Relaxed point defects in Mg2SnGe5Se12 (P312)

Each is one defect in a periodic cell, named by the atoms that it adds and removes. Nearby atoms may have rearranged, and its site needn't be the most stable one. Unless it was free, the lattice is the bulk crystal's, which may come from another functional.

One Mg vacancy (Ge15Mg5Se36Sn3, charge -2), relaxed in r2SCAN+rVV10:
59
Lattice="9.7559 5.6326 0 0 11.2651 0 0 0 13.3419" pbc="T T T"
Mg 6.488 7.493 -0.001
Ge 3.238 9.379 0.011
Mg 3.254 13.125 0.002
Mg 9.748 13.142 -0.001
Ge 3.251 5.637 1.187
Ge 9.75 5.635 1.184
Ge 6.499 11.26 1.183
Se 2.01 3.682 1.684
Se 5.565 5.498 1.699
Se 2.156 7.67 1.697
Se 8.647 7.667 1.682
Se 5.255 9.315 1.699
Se 2.305 11.136 1.706
Se 8.816 11.139 1.689
Se 5.407 13.292 1.692
Se 8.51 14.95 1.695
Se 1.008 1.876 4.811
Se 1.178 5.624 4.78
Se 7.619 9.486 4.847
Se 4.371 3.856 4.915
Se 7.666 5.58 4.904
Se 4.208 7.486 4.93
Se 4.485 11.189 4.935
Se 7.502 13.156 4.897
Se 1.105 9.569 4.956
Ge 0.034 7.522 5.471
Ge 6.499 7.548 5.484
Ge 3.235 13.123 5.476
Sn 0 0.172 6.667
Mg 6.511 3.764 6.672
Sn 3.123 5.576 6.653
Mg 3.267 9.405 6.659
Sn 6.634 11.208 6.672
Ge 9.734 13.165 7.847
Ge 3.268 1.939 7.851
Ge 6.526 7.503 7.858
Se 5.291 5.554 8.378
Se 2.274 7.494 8.411
Se 5.381 9.485 8.437
Se 2.117 11.22 8.417
Se 5.574 13.078 8.39
Se 8.643 15.182 8.392
Se 2.137 3.861 8.507
Se 8.749 7.463 8.534
Se 8.614 11.239 8.513
Se 4.498 3.664 11.633
Se 7.435 5.546 11.632
Se 4.305 7.666 11.646
Se 1.245 9.3 11.639
Se 7.747 9.293 11.645
Se 4.188 11.18 11.639
Se 7.554 13.299 11.635
Se 1.06 2.033 11.657
Se 0.936 5.553 11.652
Ge 6.494 11.243 12.147
Ge 3.246 5.609 12.154
Ge 9.74 16.875 12.151
Ge 6.492 3.749 13.322
Ge 9.743 9.38 13.338

One Mg vacancy (Ge15Mg5Se36Sn3, charge -1, atomic moments summing to 0.7 μB), relaxed in r2SCAN+rVV10:
59
Lattice="9.7559 5.6326 0 0 11.2651 0 0 0 13.3419" pbc="T T T"
Ge 3.236 9.38 0.005
Ge 9.741 9.379 -0.001
Mg 3.254 13.124 0.001
Mg 9.747 13.138 0
Ge 3.251 5.634 1.182
Ge 9.749 5.631 1.185
Ge 6.499 11.261 1.184
Se 2.005 3.681 1.685
Se 5.565 5.495 1.695
Se 2.155 7.666 1.693
Se 8.648 7.666 1.679
Se 5.251 9.314 1.694
Se 2.308 11.127 1.698
Se 8.816 11.133 1.692
Se 5.407 13.295 1.691
Se 8.507 14.947 1.694
Se 1.005 1.872 4.799
Se 1.209 5.649 4.783
Se 7.616 9.51 4.849
Se 4.365 3.87 4.895
Se 7.675 5.578 4.899
Se 4.227 7.503 4.946
Se 4.471 11.189 4.932
Se 7.494 13.158 4.881
Se 1.121 9.552 4.972
Ge 3.236 1.868 5.464
Ge 0.013 7.522 5.468
Ge 6.529 7.55 5.479
Sn 0.023 0.158 6.645
Mg 6.505 3.775 6.647
Sn 3.157 5.586 6.662
Mg 3.273 9.415 6.684
Sn 6.595 11.24 6.674
Ge 3.256 1.938 7.838
Ge 6.52 7.521 7.869
Ge 9.737 13.145 7.873
Se 5.305 5.553 8.378
Se 2.271 7.493 8.419
Se 2.112 11.221 8.428
Se 5.562 13.117 8.384
Se 8.649 15.177 8.375
Se 2.112 3.869 8.478
Se 5.386 9.498 8.456
Se 8.605 11.218 8.5
Se 8.742 7.373 8.576
Se 4.503 3.666 11.64
Se 7.435 5.536 11.64
Se 4.299 7.67 11.646
Se 1.251 9.297 11.641
Se 7.754 9.293 11.648
Se 4.188 11.176 11.638
Se 7.55 13.302 11.648
Se 1.057 2.034 11.662
Se 0.929 5.548 11.653
Ge 3.24 5.609 12.148
Ge 6.493 11.241 12.15
Ge 9.744 16.871 12.152
Ge 6.49 3.746 13.33
Mg 6.487 7.491 13.339

One Sn vacancy (Ge15Mg6Se36Sn2, charge -2, atomic moments summing to 1.3 μB), relaxed in r2SCAN+rVV10:
59
Lattice="9.7559 5.6326 0 0 11.2651 0 0 0 13.3419" pbc="T T T"
Ge 6.492 3.76 0
Mg 6.491 7.511 -0.001
Mg 9.75 13.14 0.007
Ge 9.746 5.642 1.174
Ge 3.248 5.653 1.171
Ge 6.501 11.273 1.201
Se 2.001 3.71 1.68
Se 5.558 5.511 1.698
Se 2.161 7.685 1.693
Se 8.65 7.674 1.68
Se 5.255 9.323 1.701
Se 8.818 11.14 1.703
Se 2.303 11.151 1.687
Se 5.395 13.307 1.692
Se 8.507 14.954 1.687
Se 1.015 2.004 4.775
Se 7.727 5.609 4.807
Se 1.064 9.513 4.845
Se 1.147 5.5 4.928
Se 4.178 7.559 4.946
Se 7.629 9.49 4.94
Se 4.409 11.207 4.895
Se 7.498 13.127 4.907
Se 4.457 3.883 4.961
Ge 0.044 7.548 5.45
Ge 3.229 1.893 5.501
Ge 6.497 7.468 5.486
Mg 6.691 3.873 6.624
Sn 3.249 5.649 6.657
Mg 9.754 9.173 6.725
Mg 3.081 9.489 6.657
Sn 6.494 11.262 6.68
Ge 9.744 13.173 7.828
Ge 6.558 7.537 7.87
Ge 3.256 13.107 7.88
Se 2.135 3.848 8.44
Se 5.352 5.559 8.407
Se 2.268 7.484 8.439
Se 5.321 9.498 8.41
Se 8.625 11.123 8.384
Se 5.589 13.171 8.389
Se 8.8 7.285 8.459
Se 2.175 11.189 8.545
Se 8.59 15.095 8.535
Se 1.054 2.044 11.638
Se 4.497 3.67 11.637
Se 0.933 5.568 11.637
Se 7.426 5.562 11.643
Se 4.309 7.679 11.635
Se 1.241 9.308 11.64
Se 7.748 9.31 11.634
Se 4.195 11.179 11.639
Se 7.556 13.305 11.66
Ge 3.244 5.623 12.137
Ge 9.737 5.623 12.139
Ge 6.495 11.249 12.169
Mg 3.24 1.874 13.334
Ge 3.239 9.393 13.333
Ge 9.738 9.385 13.326

One Sn vacancy (Ge15Mg6Se36Sn2, charge -4), relaxed in r2SCAN+rVV10:
59
Lattice="9.7559 5.6326 0 0 11.2651 0 0 0 13.3419" pbc="T T T"
Ge 6.499 3.752 0.001
Ge 9.747 9.373 0.019
Mg 3.238 13.132 0.004
Mg 9.752 13.134 0.004
Ge 3.259 5.645 1.182
Ge 9.747 5.634 1.186
Ge 6.507 11.267 1.198
Se 2.039 3.705 1.731
Se 5.565 5.518 1.716
Se 8.632 7.644 1.717
Se 2.153 7.664 1.696
Se 5.279 9.311 1.698
Se 2.301 11.16 1.704
Se 8.808 11.173 1.731
Se 5.385 13.283 1.705
Se 8.533 14.939 1.706
Se 1.061 1.892 4.725
Se 7.693 5.611 4.81
Se 1.146 5.499 4.935
Se 4.159 7.606 4.948
Se 1.049 9.51 4.851
Se 7.614 9.484 4.926
Se 4.417 11.212 4.924
Se 7.499 13.14 4.919
Se 4.48 3.887 4.981
Ge 3.221 1.918 5.473
Ge 0.05 7.542 5.47
Ge 6.49 7.457 5.47
Mg 0.012 3.498 6.637
Sn 3.26 5.668 6.642
Mg 6.715 3.889 6.651
Mg 3.034 9.53 6.684
Sn 6.503 11.268 6.692
Ge 9.703 13.158 7.847
Ge 6.564 7.563 7.852
Ge 3.256 13.107 7.858
Se 2.129 3.863 8.395
Se 5.365 5.584 8.407
Se 2.249 7.487 8.416
Se 5.29 9.513 8.392
Se 8.654 11.07 8.35
Se 5.579 13.191 8.381
Se 8.775 7.432 8.493
Se 2.102 11.257 8.546
Se 8.616 15.055 8.559
Se 1.074 2.015 11.632
Se 4.471 3.659 11.632
Se 0.944 5.577 11.642
Se 7.44 5.574 11.633
Se 4.331 7.652 11.622
Se 1.21 9.291 11.616
Se 7.749 9.304 11.623
Se 4.208 11.2 11.621
Se 7.562 13.29 11.636
Ge 3.248 5.617 12.147
Ge 9.743 16.88 12.146
Ge 6.501 11.239 12.163
Mg 6.506 7.505 13.339
Ge 3.233 9.391 13.319

One Sn vacancy (Ge15Mg6Se36Sn2, charge -1, atomic moments summing to 1.9 μB), loosely relaxed in r2SCAN+rVV10:
59
Lattice="9.7559 5.6326 0 0 11.2651 0 0 0 13.3419" pbc="T T T"
Ge 6.482 3.756 0
Mg 9.74 13.146 0.001
Ge 9.739 5.646 1.18
Ge 3.247 5.652 1.178
Ge 6.492 11.276 1.188
Se 1.998 3.704 1.676
Se 5.558 5.511 1.695
Se 2.156 7.684 1.689
Se 8.644 7.684 1.673
Se 5.247 9.328 1.695
Se 8.808 11.141 1.691
Se 2.299 11.155 1.692
Se 5.388 13.309 1.69
Se 8.496 14.96 1.687
Se 0.969 1.971 4.771
Se 1.138 9.492 4.814
Se 4.412 3.87 4.941
Se 1.16 5.536 4.932
Se 7.86 5.636 4.871
Se 4.219 7.509 4.924
Se 7.635 9.502 4.942
Se 4.425 11.196 4.881
Se 7.488 13.171 4.905
Ge 0.032 7.564 5.448
Ge 3.213 1.865 5.481
Ge 6.53 7.469 5.494
Mg 6.675 3.863 6.648
Mg 3.161 9.444 6.643
Sn 3.253 5.632 6.666
Mg 9.746 9.206 6.721
Sn 6.5 11.28 6.673
Ge 0.001 7.558 7.84
Ge 6.555 7.53 7.877
Ge 3.221 13.093 7.87
Se 2.105 3.833 8.44
Se 5.357 5.549 8.416
Se 2.283 7.47 8.435
Se 5.363 9.509 8.424
Se 8.617 11.156 8.385
Se 5.543 13.152 8.394
Se 8.807 7.283 8.482
Se 2.157 11.139 8.505
Se 8.577 15.083 8.577
Se 1.044 2.052 11.641
Se 4.496 3.679 11.641
Se 0.928 5.567 11.634
Se 7.421 5.558 11.649
Se 4.295 7.69 11.644
Se 1.239 9.315 11.646
Se 7.753 9.317 11.627
Se 4.184 11.189 11.642
Se 7.546 13.314 11.651
Ge 3.236 5.628 12.141
Ge 9.732 5.628 12.146
Ge 6.49 11.253 12.15
Mg 3.238 1.881 13.333
Mg 6.485 7.512 13.335
Ge 3.228 9.401 13.339
Ge 9.738 9.391 13.326

One Sn vacancy (Ge15Mg6Se36Sn2, charge -3, atomic moments summing to 0.6 μB), loosely relaxed in r2SCAN+rVV10:
59
Lattice="9.7559 5.6326 0 0 11.2651 0 0 0 13.3419" pbc="T T T"
Mg 3.236 1.88 0.002
Ge 6.489 3.757 0.007
Ge 9.745 5.642 1.178
Ge 3.247 5.66 1.173
Ge 6.493 11.277 1.196
Se 2 3.722 1.7
Se 5.555 5.523 1.707
Se 2.147 7.685 1.693
Se 8.644 7.67 1.683
Se 5.258 9.322 1.694
Se 2.301 11.16 1.696
Se 8.808 11.157 1.701
Se 5.381 13.297 1.713
Se 8.517 14.955 1.703
Se 1.084 1.988 4.69
Se 1.147 5.508 4.933
Se 7.759 5.604 4.871
Se 4.173 7.576 4.936
Se 1.042 9.533 4.878
Se 7.618 9.483 4.915
Se 4.427 11.204 4.904
Se 7.509 13.135 4.93
Se 4.517 3.887 4.99
Ge 3.25 1.908 5.473
Ge 6.495 7.467 5.486
Ge 0.056 7.55 5.477
Mg 0.017 3.514 6.648
Sn 3.267 5.652 6.647
Mg 3.062 9.504 6.677
Sn 6.506 11.257 6.694
Mg 6.726 15.128 6.697
Ge 6.562 7.547 7.863
Ge 3.248 13.092 7.856
Ge 9.726 13.13 7.86
Se 8.66 11.038 8.345
Se 2.145 3.847 8.405
Se 5.366 5.569 8.422
Se 8.807 7.363 8.441
Se 2.268 7.464 8.431
Se 5.303 9.503 8.401
Se 5.568 13.165 8.395
Se 2.061 11.241 8.498
Se 8.598 14.982 8.629
Se 1.06 2.035 11.633
Se 4.476 3.671 11.637
Se 0.931 5.58 11.625
Se 7.425 5.573 11.64
Se 4.31 7.676 11.629
Se 1.226 9.308 11.628
Se 7.742 9.312 11.627
Se 4.191 11.192 11.627
Se 7.538 13.311 11.638
Ge 3.237 5.628 12.138
Ge 9.732 5.624 12.14
Ge 6.49 11.252 12.161
Mg 6.492 7.512 13.338
Ge 3.229 9.399 13.327
Ge 9.741 9.392 13.324
Mg 9.741 13.146 13.337

One Ge vacancy (Ge14Mg6Se36Sn3, charge +2), loosely relaxed in r2SCAN+rVV10:
59
Lattice="9.7559 5.6326 0 0 11.2651 0 0 0 13.3419" pbc="T T T"
Mg 6.43 7.4 0.069
Ge 6.656 14.856 0.233
Se 8.562 9.057 0.558
Ge 3.472 5.699 1.195
Se 1.97 11.248 1.244
Ge 6.462 11.384 1.209
Se 2.342 7.738 1.607
Se 2.187 3.732 1.727
Se 5.312 9.376 1.73
Se 5.211 13.29 1.694
Se 5.753 5.501 1.831
Se 8.611 14.447 1.844
Se 8.695 12.045 1.908
Se 0.8 1.836 4.904
Se 4.221 3.824 4.932
Se 1 5.522 4.945
Se 7.54 5.487 4.934
Se 4.065 7.47 4.921
Se 7.483 9.444 4.919
Se 4.252 11.135 4.907
Se 0.969 9.431 4.959
Se 7.279 13.128 5.018
Ge 3.081 1.829 5.49
Ge 6.353 7.447 5.488
Ge 9.578 13.096 5.572
Mg 6.358 3.726 6.748
Sn 3.096 5.591 6.684
Sn 9.601 5.585 6.701
Mg 3.095 9.339 6.695
Mg 9.605 9.326 6.696
Sn 6.332 11.219 6.695
Ge 3.099 1.842 7.858
Ge 6.362 7.468 7.854
Ge 9.59 13.11 7.941
Se 5.225 9.442 8.445
Se 1.966 3.816 8.45
Se 5.199 5.51 8.451
Se 2.134 7.418 8.477
Se 8.629 7.431 8.476
Se 1.951 11.137 8.453
Se 8.448 11.112 8.486
Se 5.368 13.049 8.479
Se 8.476 15.105 8.521
Se 1.293 1.897 11.408
Se 4.363 11.108 11.494
Se 4.86 3.711 11.648
Se 1.206 5.524 11.581
Se 4.531 7.644 11.586
Se 1.445 9.298 11.6
Se 7.744 9.282 11.635
Se 7.685 13.345 11.622
Ge 3.559 5.606 12.152
Ge 6.595 11.332 12.159
Se 7.972 5.511 12.31
Ge 0.561 11.206 12.678
Ge 0.973 3.635 13.017
Mg 3.49 13.023 13.087
Mg 0.218 7.538 13.16
Ge 3.409 9.389 13.236

One Ge vacancy (Ge14Mg6Se36Sn3, charge -2), loosely relaxed in r2SCAN+rVV10:
59
Lattice="9.7559 5.6326 0 0 11.2651 0 0 0 13.3419" pbc="T T T"
Mg 6.511 7.493 -0.001
Ge 0 11.253 0.001
Mg 9.746 13.144 0.005
Ge 6.602 15.067 0.007
Ge 6.499 11.258 1.144
Ge 3.258 5.647 1.219
Se 8.796 7.485 1.447
Se 2.109 11.166 1.454
Se 8.588 15.083 1.497
Se 2.017 3.699 1.732
Se 5.577 5.507 1.729
Se 2.15 7.673 1.736
Se 5.245 9.32 1.651
Se 8.815 11.096 1.66
Se 5.415 13.286 1.669
Se 0.969 1.889 4.885
Se 4.386 3.867 4.926
Se 1.176 5.557 4.909
Se 7.682 5.551 4.882
Se 4.23 7.52 4.909
Se 1.136 9.503 4.902
Se 7.646 9.488 4.894
Se 4.413 11.188 4.872
Se 7.488 13.16 4.877
Ge 3.244 1.876 5.48
Ge 0.008 7.519 5.487
Ge 6.514 7.502 5.484
Sn 6.506 11.274 6.645
Sn 0.003 0.01 6.669
Mg 0.017 3.751 6.673
Sn 3.257 5.643 6.69
Mg 3.258 9.398 6.669
Mg 6.529 15.029 6.668
Ge 3.256 1.886 7.852
Ge 0.006 7.534 7.859
Ge 6.529 7.526 7.855
Se 5.379 5.551 8.444
Se 5.372 9.496 8.428
Se 2.109 11.18 8.438
Se 8.612 11.183 8.416
Se 5.543 13.113 8.425
Se 2.116 3.856 8.461
Se 2.286 7.494 8.461
Se 8.804 7.482 8.456
Se 8.619 15.135 8.455
Se 7.755 9.287 11.606
Se 4.184 11.178 11.592
Se 7.549 13.291 11.606
Se 4.537 3.693 11.675
Se 0.955 5.56 11.661
Se 4.298 7.687 11.692
Se 0.978 1.908 11.854
Se 7.661 5.519 11.879
Se 1.126 9.472 11.883
Ge 6.488 11.235 12.111
Ge 3.252 5.623 12.186
Ge 9.75 9.273 13.328
Ge 3.145 9.432 13.338
Mg 3.241 13.132 13.329

One Ge vacancy (Ge14Mg6Se36Sn3, charge -4), relaxed in r2SCAN+rVV10:
59
Lattice="9.7559 5.6326 0 0 11.2651 0 0 0 13.3419" pbc="T T T"
Mg 3.036 1.983 -0.001
Mg 9.752 12.889 0.014
Ge 6.479 14.987 0.037
Ge 3.273 5.58 1.205
Ge 9.678 5.612 1.197
Ge 6.562 11.311 1.196
Se 5.622 5.575 1.648
Se 5.298 13.311 1.638
Se 8.549 14.817 1.638
Se 2.185 7.642 1.67
Se 5.289 9.345 1.671
Se 2.268 11.136 1.67
Se 2.047 3.732 1.824
Se 8.786 11.126 1.817
Se 8.649 7.547 1.869
Se 0.993 1.915 4.872
Se 4.431 3.855 4.931
Se 7.64 5.523 4.923
Se 1.14 5.574 4.865
Se 4.235 7.522 4.865
Se 1.119 9.507 4.888
Se 7.644 9.482 4.884
Se 4.424 11.195 4.864
Se 7.464 13.198 4.93
Ge 6.506 7.503 5.479
Ge 3.267 13.148 5.477
Ge 9.747 13.161 5.492
Mg 3.26 9.4 6.619
Mg 0.01 3.77 6.669
Mg 6.513 3.765 6.724
Sn 3.24 5.64 6.65
Sn 9.753 5.669 6.675
Sn 6.52 11.273 6.672
Ge 3.261 1.885 7.851
Ge 0.022 7.543 7.866
Ge 6.496 7.538 7.853
Se 5.355 5.567 8.449
Se 2.31 7.527 8.411
Se 5.321 9.497 8.413
Se 2.139 11.162 8.406
Se 2.11 3.852 8.45
Se 8.765 7.514 8.474
Se 8.642 11.198 8.461
Se 5.534 13.114 8.47
Se 8.623 15.133 8.474
Se 1.04 1.97 11.525
Se 1.023 5.605 11.488
Se 7.736 9.337 11.503
Se 4.47 3.704 11.669
Se 7.475 5.536 11.678
Se 4.429 7.698 11.709
Se 1.214 9.204 11.695
Se 4.119 11.263 11.699
Se 7.533 13.263 11.675
Ge 0.055 11.249 12.144
Ge 6.475 11.168 12.141
Ge 3.22 5.683 12.151
Mg 6.721 7.623 13.334
Ge 3.253 9.399 13.304

One Ge vacancy (Ge14Mg6Se36Sn3, charge +1, atomic moments summing to 0.7 μB), loosely relaxed in r2SCAN+rVV10:
59
Lattice="9.7559 5.6326 0 0 11.2651 0 0 0 13.3419" pbc="T T T"
Mg 6.344 7.411 0.119
Ge 6.604 14.839 0.221
Se 8.529 9.043 0.52
Ge 3.382 5.667 1.223
Ge 6.447 11.346 1.236
Se 1.772 11.345 1.268
Se 2.14 3.647 1.688
Se 2.231 7.654 1.683
Se 5.187 13.255 1.705
Se 5.672 5.47 1.842
Se 5.382 9.342 1.814
Se 8.573 14.445 1.829
Se 8.686 12.04 1.905
Se 0.857 1.856 4.909
Se 4.268 3.835 4.918
Se 1.051 5.529 4.937
Se 7.591 5.511 4.911
Se 4.119 7.487 4.913
Se 1.02 9.45 4.943
Se 7.552 9.46 4.94
Se 4.31 11.148 4.914
Se 7.331 13.142 5.009
Ge 3.138 1.842 5.493
Ge 6.405 7.466 5.485
Ge 9.634 13.11 5.548
Mg 6.409 3.742 6.723
Sn 3.151 5.605 6.674
Sn 9.654 5.603 6.688
Mg 9.659 9.343 6.704
Mg 3.15 9.355 6.689
Sn 6.396 11.233 6.699
Ge 3.157 1.854 7.859
Ge 6.408 7.478 7.852
Ge 9.65 13.132 7.917
Se 2.022 3.83 8.447
Se 5.255 5.513 8.438
Se 2.006 11.146 8.445
Se 2.191 7.439 8.461
Se 8.677 7.44 8.465
Se 5.283 9.455 8.457
Se 8.511 11.139 8.48
Se 5.43 13.072 8.457
Se 8.527 15.121 8.493
Se 1.239 1.865 11.364
Se 4.327 11.17 11.48
Se 1.178 5.516 11.581
Se 4.505 7.607 11.58
Se 1.326 9.285 11.563
Se 7.667 9.28 11.629
Se 4.771 3.669 11.674
Se 7.669 13.333 11.654
Ge 3.524 5.599 12.183
Ge 6.534 11.335 12.186
Se 7.874 5.53 12.322
Ge 0.475 11.19 12.658
Ge 0.931 3.595 12.967
Mg 3.414 12.979 13.141
Mg 0.206 7.527 13.167
Ge 3.325 9.376 13.254

One Ge vacancy (Ge14Mg6Se36Sn3, charge -3, atomic moments summing to 0.6 μB), relaxed in r2SCAN+rVV10:
59
Lattice="9.7559 5.6326 0 0 11.2651 0 0 0 13.3419" pbc="T T T"
Mg 3.061 1.975 0.003
Ge 6.488 14.982 0.037
Ge 3.25 5.563 1.197
Ge 9.705 5.604 1.179
Ge 6.537 11.299 1.189
Se 8.554 14.808 1.633
Se 5.605 5.554 1.658
Se 2.179 7.631 1.669
Se 5.261 9.338 1.67
Se 2.276 11.128 1.684
Se 5.326 13.31 1.657
Se 2.06 3.698 1.835
Se 8.794 11.069 1.771
Se 8.528 7.486 1.887
Se 0.987 1.909 4.882
Se 4.426 3.869 4.934
Se 7.657 5.535 4.931
Se 1.16 5.574 4.877
Se 4.238 7.528 4.875
Se 1.123 9.513 4.893
Se 7.642 9.495 4.909
Se 4.429 11.203 4.875
Se 7.474 13.181 4.919
Ge 3.264 1.893 5.478
Ge 0.001 7.527 5.491
Ge 6.508 7.508 5.493
Mg 3.266 9.408 6.63
Sn 0.005 0.029 6.677
Mg 0.018 3.774 6.673
Mg 6.516 3.766 6.719
Sn 3.253 5.648 6.658
Sn 6.517 11.283 6.674
Ge 3.261 1.901 7.851
Ge 0.026 7.543 7.863
Ge 6.508 7.54 7.865
Se 2.317 7.526 8.406
Se 5.349 9.511 8.425
Se 2.132 11.179 8.411
Se 8.632 11.2 8.445
Se 2.117 3.87 8.453
Se 5.36 5.57 8.453
Se 8.785 7.504 8.462
Se 5.537 13.12 8.463
Se 8.629 15.135 8.469
Se 1.025 5.68 11.452
Se 1.017 2.019 11.564
Se 7.754 9.327 11.551
Se 4.484 3.694 11.661
Se 7.479 5.529 11.665
Se 4.421 7.694 11.709
Se 1.214 9.234 11.679
Se 4.114 11.255 11.689
Se 7.532 13.261 11.673
Ge 3.22 5.66 12.143
Ge 6.466 11.177 12.144
Ge 0.051 11.275 12.128
Mg 0.004 7.274 13.335
Mg 6.665 7.598 13.31
Ge 3.245 9.396 13.284

One Se vacancy (Ge15Mg6Se35Sn3, charge +2), relaxed in r2SCAN+rVV10:
59
Lattice="9.7559 5.6326 0 0 11.2651 0 0 0 13.3419" pbc="T T T"
Mg 6.457 7.455 0.01
Mg 3.216 1.928 0.131
Ge 3.114 9.166 0.188
Ge 5.817 11.287 0.962
Ge 9.733 16.86 1.14
Ge 3.177 5.581 1.195
Se 8.679 7.686 1.56
Se 8.483 14.908 1.649
Se 1.803 3.714 1.689
Se 5.494 5.487 1.743
Se 1.918 7.529 1.729
Se 2.276 11.073 1.704
Se 5.15 9.194 1.779
Se 5.335 13.403 1.78
Se 0.988 1.909 4.884
Se 4.389 3.9 4.918
Se 1.188 5.585 4.901
Se 7.693 5.59 4.891
Se 4.243 7.541 4.906
Se 1.155 9.53 4.93
Se 7.659 9.544 4.898
Se 4.441 11.217 4.901
Se 7.5 13.185 4.903
Ge 3.264 1.906 5.483
Ge 0.021 7.541 5.496
Ge 6.53 7.552 5.483
Sn 0.017 0.039 6.663
Mg 0.027 3.791 6.665
Mg 6.536 3.787 6.677
Sn 3.272 5.671 6.675
Mg 3.289 9.421 6.685
Sn 6.526 11.315 6.666
Ge 3.285 1.933 7.85
Ge 0.035 7.554 7.864
Ge 6.53 7.562 7.854
Se 2.135 3.901 8.44
Se 5.379 5.586 8.434
Se 8.817 7.511 8.43
Se 2.136 11.229 8.432
Se 8.628 11.215 8.43
Se 5.565 13.146 8.442
Se 2.316 7.504 8.451
Se 5.396 9.538 8.462
Se 8.656 15.162 8.454
Se 1.215 1.872 11.51
Se 1.37 9.326 11.548
Se 0.918 5.483 11.619
Se 7.423 5.542 11.604
Se 7.828 9.206 11.623
Se 7.604 13.376 11.609
Se 4.476 3.633 11.654
Se 4.248 7.674 11.708
Se 4.457 11.163 12.049
Ge 9.746 16.8 12.099
Ge 3.233 5.582 12.154
Ge 6.889 11.248 12.2
Ge 0.214 3.457 13.038
Mg 0.077 7.652 13.095
Ge 6.454 3.806 13.339

One Se vacancy (Ge15Mg6Se35Sn3, charge -2), relaxed in r2SCAN+rVV10:
59
Lattice="9.7559 5.6326 0 0 11.2651 0 0 0 13.3419" pbc="T T T"
Mg 3.204 1.899 0.071
Ge 6.443 14.92 0.065
Ge 3.227 5.566 1.161
Ge 9.704 16.863 1.223
Ge 6.807 11.212 1.548
Se 2.047 7.582 1.614
Se 5.229 9.322 1.636
Se 8.558 14.791 1.615
Se 5.562 5.531 1.652
Se 2.266 11.108 1.708
Se 5.384 13.248 1.667
Se 2.093 3.649 1.795
Se 8.526 7.548 1.772
Se 0.982 1.898 4.879
Se 4.423 3.867 4.896
Se 7.674 5.537 4.905
Se 1.152 5.555 4.866
Se 4.241 7.521 4.858
Se 1.128 9.5 4.905
Se 7.665 9.493 4.905
Se 4.439 11.194 4.866
Se 7.483 13.161 4.892
Ge 3.266 1.886 5.447
Ge 0.005 7.512 5.489
Ge 6.517 7.507 5.469
Sn 3.263 5.64 6.627
Mg 3.268 9.397 6.635
Sn 0.007 0.025 6.674
Mg 0.021 3.768 6.673
Sn 6.519 11.276 6.656
Mg 6.523 15.027 6.687
Ge 3.274 1.904 7.817
Ge 6.509 7.542 7.844
Ge 0.022 7.527 7.857
Se 2.127 3.867 8.421
Se 5.361 5.566 8.42
Se 2.315 7.491 8.405
Se 5.348 9.512 8.409
Se 2.133 11.197 8.413
Se 8.618 11.191 8.434
Se 5.547 13.116 8.432
Se 8.785 7.499 8.454
Se 8.636 15.127 8.46
Se 0.965 5.661 11.495
Se 7.571 9.276 11.528
Se 1.306 9.451 11.545
Se 4.483 3.654 11.636
Se 4.32 7.654 11.608
Se 1.018 2.111 11.722
Se 7.436 5.517 11.654
Se 7.52 13.251 11.709
Se 4.233 11.253 11.759
Ge 3.22 5.617 12.123
Ge 9.72 5.678 12.192
Ge 6.53 11.183 12.452
Mg 0.123 7.641 13.054
Mg 6.494 7.512 13.294
Ge 3.309 9.429 13.293
Ge 9.628 9.414 13.33

One Se vacancy (Ge15Mg6Se35Sn3, charge +1, atomic moments summing to 0.7 μB), loosely relaxed in r2SCAN+rVV10:
59
Lattice="9.7559 5.6326 0 0 11.2651 0 0 0 13.3419" pbc="T T T"
Mg 3.218 1.897 0.124
Ge 3.139 9.195 0.198
Ge 5.79 11.25 0.958
Ge 9.746 16.889 1.142
Ge 3.161 5.586 1.176
Se 8.647 7.712 1.538
Se 1.817 3.691 1.673
Se 5.478 5.486 1.714
Se 8.514 14.929 1.658
Se 1.908 7.512 1.753
Se 5.236 9.173 1.845
Se 2.254 11.154 1.768
Se 5.347 13.384 1.76
Se 0.978 1.917 4.898
Se 4.386 3.896 4.917
Se 1.179 5.575 4.912
Se 7.689 5.594 4.891
Se 4.24 7.544 4.91
Se 1.151 9.527 4.927
Se 7.666 9.544 4.916
Se 4.441 11.222 4.904
Se 7.497 13.182 4.898
Ge 3.257 1.906 5.488
Ge 0.018 7.538 5.495
Ge 6.528 7.554 5.488
Sn 0.016 0.038 6.663
Mg 0.027 3.791 6.68
Mg 6.533 3.788 6.668
Sn 3.268 5.668 6.676
Mg 3.286 9.423 6.682
Sn 6.523 11.314 6.671
Ge 3.282 1.931 7.854
Ge 0.03 7.557 7.861
Ge 6.527 7.561 7.859
Se 2.132 3.897 8.448
Se 5.377 5.581 8.426
Se 2.312 7.504 8.446
Se 8.813 7.508 8.436
Se 2.134 11.223 8.431
Se 8.625 11.219 8.433
Se 5.563 13.149 8.446
Se 8.641 15.164 8.436
Se 5.387 9.535 8.46
Se 1.209 1.861 11.518
Se 1.326 9.321 11.501
Se 0.924 5.483 11.643
Se 7.412 5.561 11.604
Se 7.819 9.226 11.615
Se 7.663 13.376 11.611
Se 4.459 3.598 11.653
Se 4.273 7.626 11.651
Se 4.484 11.173 12.018
Ge 3.256 5.573 12.139
Ge 9.735 16.782 12.104
Ge 6.899 11.273 12.219
Ge 0.204 3.45 13.037
Mg 0.111 7.684 13.116
Ge 6.469 3.793 13.326
Mg 6.421 7.465 13.334
